Relaxed structures: Ibam SiS2(010) on Pm-3m CsPbCl3(100)

1 cell of SiS2(010) on 1 of CsPbCl3(100), with [100] along [010]; the film is strained by +1.8% and +0.8% in the plane and −1.5% along its normal. The learned potential PET-MAD placed the film on the substrate, for up to three pairs of terminations. DFT then relaxed up to 6 Å on each side of the interface, with the rest of the substrate held and the rest of the film rigid, and the same atoms of each slab alone.

The interface (12 Cl, 4 Cs, 4 Pb, 16 S and 8 Si atoms), relaxed in r2SCAN+rVV10:
44
Lattice="5.6251 0 0 0 5.6251 0 0 0 51.84" pbc="T T F"
Pb 2.801 2.806 6.724
Cl 5.622 2.8 7.117
Cl 2.805 5.62 7.117
Cl 2.81 2.803 9.399
Cs 5.623 5.618 9.445
Cl 2.813 0 12.27
Cl 0 2.813 12.27
Pb 2.813 2.813 12.27
Cs 0 0 15.082
Cl 2.813 2.813 15.082
Cl 2.813 0 17.895
Cl 0 2.813 17.895
Pb 2.813 2.813 17.895
Cs 0 0 20.707
Cl 2.813 2.813 20.707
Cl 0.053 2.818 23.432
Cl 2.959 0.004 23.494
Pb 2.855 2.817 23.597
Cs 0.212 0.004 25.806
Cl 2.563 2.817 26.367
S 3.143 0.004 28.511
S 5.448 2.817 28.744
Si 4.179 1.421 29.748
Si 4.179 4.212 29.748
S 2.95 2.817 30.805
S 5.271 0.004 30.927
S 2.474 0.003 33.344
S 0.14 2.815 33.343
Si 1.308 1.409 34.456
Si 1.304 4.222 34.455
S 0.138 0.004 35.566
S 2.47 2.817 35.568
S 2.952 0.003 38.021
S 5.286 2.816 38.022
Si 4.117 1.41 39.133
Si 4.12 4.221 39.133
S 5.282 0.005 40.246
S 2.951 2.817 40.243
S 2.456 0.004 42.779
S 0.149 2.814 42.782
Si 1.304 1.409 43.909
Si 1.304 4.222 43.907
S 0.163 0.003 45.049
S 2.444 2.817 45.048

The strained slab of Ibam SiS2(010) alone (16 S and 8 Si atoms), relaxed in r2SCAN+rVV10:
24
Lattice="5.6251 0 0 0 5.6251 0 0 0 30.24" pbc="T T F"
S 2.982 0.004 6.866
S 5.263 2.817 6.871
Si 4.122 1.407 8.007
Si 4.119 4.221 8.008
S 5.274 0.001 9.136
S 2.966 2.812 9.133
S 2.473 0.001 11.669
S 0.14 2.813 11.668
Si 1.307 1.407 12.78
Si 1.304 4.22 12.779
S 0.138 0.003 13.89
S 2.47 2.816 13.893
S 2.952 0.001 16.345
S 5.286 2.814 16.346
Si 4.116 1.408 17.457
Si 4.12 4.22 17.458
S 5.282 0.003 18.57
S 2.951 2.815 18.568
S 2.456 0.002 21.104
S 0.149 2.812 21.106
Si 1.303 1.407 22.233
Si 1.303 4.221 22.231
S 0.162 0.001 23.374
S 2.444 2.815 23.372

The interface (12 Cl, 4 Cs, 4 Pb, 16 S and 8 Si atoms), relaxed in r2SCAN+rVV10:
44
Lattice="5.6251 0 0 0 5.6251 0 0 0 53.76" pbc="T T F"
Cl 2.775 2.801 7.288
Cs 5.617 5.624 7.832
Pb 2.801 2.815 10.058
Cl 2.793 0.001 10.192
Cl 5.617 2.798 10.196
Cs 0 0 12.983
Cl 2.813 2.813 12.983
Cl 2.813 0 15.796
Cl 0 2.813 15.796
Pb 2.813 2.813 15.796
Cs 0 0 18.609
Cl 2.813 2.813 18.609
Cl 2.813 0 21.421
Cl 0 2.813 21.421
Pb 2.813 2.813 21.421
Cl 2.793 2.789 24.275
Cs 5.614 5.621 24.257
Cl 2.795 5.604 26.577
Cl 5.606 2.795 26.67
Pb 2.792 2.796 26.944
S 3.905 1.375 30.017
S 1.598 4.173 30.009
Si 2.748 5.586 31.131
Si 2.748 2.773 31.154
S 1.581 1.36 32.26
S 3.909 4.187 32.266
S 4.389 1.351 34.744
S 1.098 4.164 34.745
Si 5.553 2.758 35.856
Si 5.557 5.57 35.857
S 1.094 1.353 36.969
S 4.388 4.165 36.967
S 3.911 1.352 39.423
S 1.577 4.164 39.422
Si 2.744 2.757 40.535
Si 2.741 5.571 40.534
S 1.575 1.353 41.644
S 3.907 4.166 41.647
S 4.399 1.35 44.183
S 1.08 4.165 44.18
Si 5.553 2.758 45.308
Si 5.553 5.57 45.31
S 1.068 1.353 46.449
S 4.412 4.164 46.45
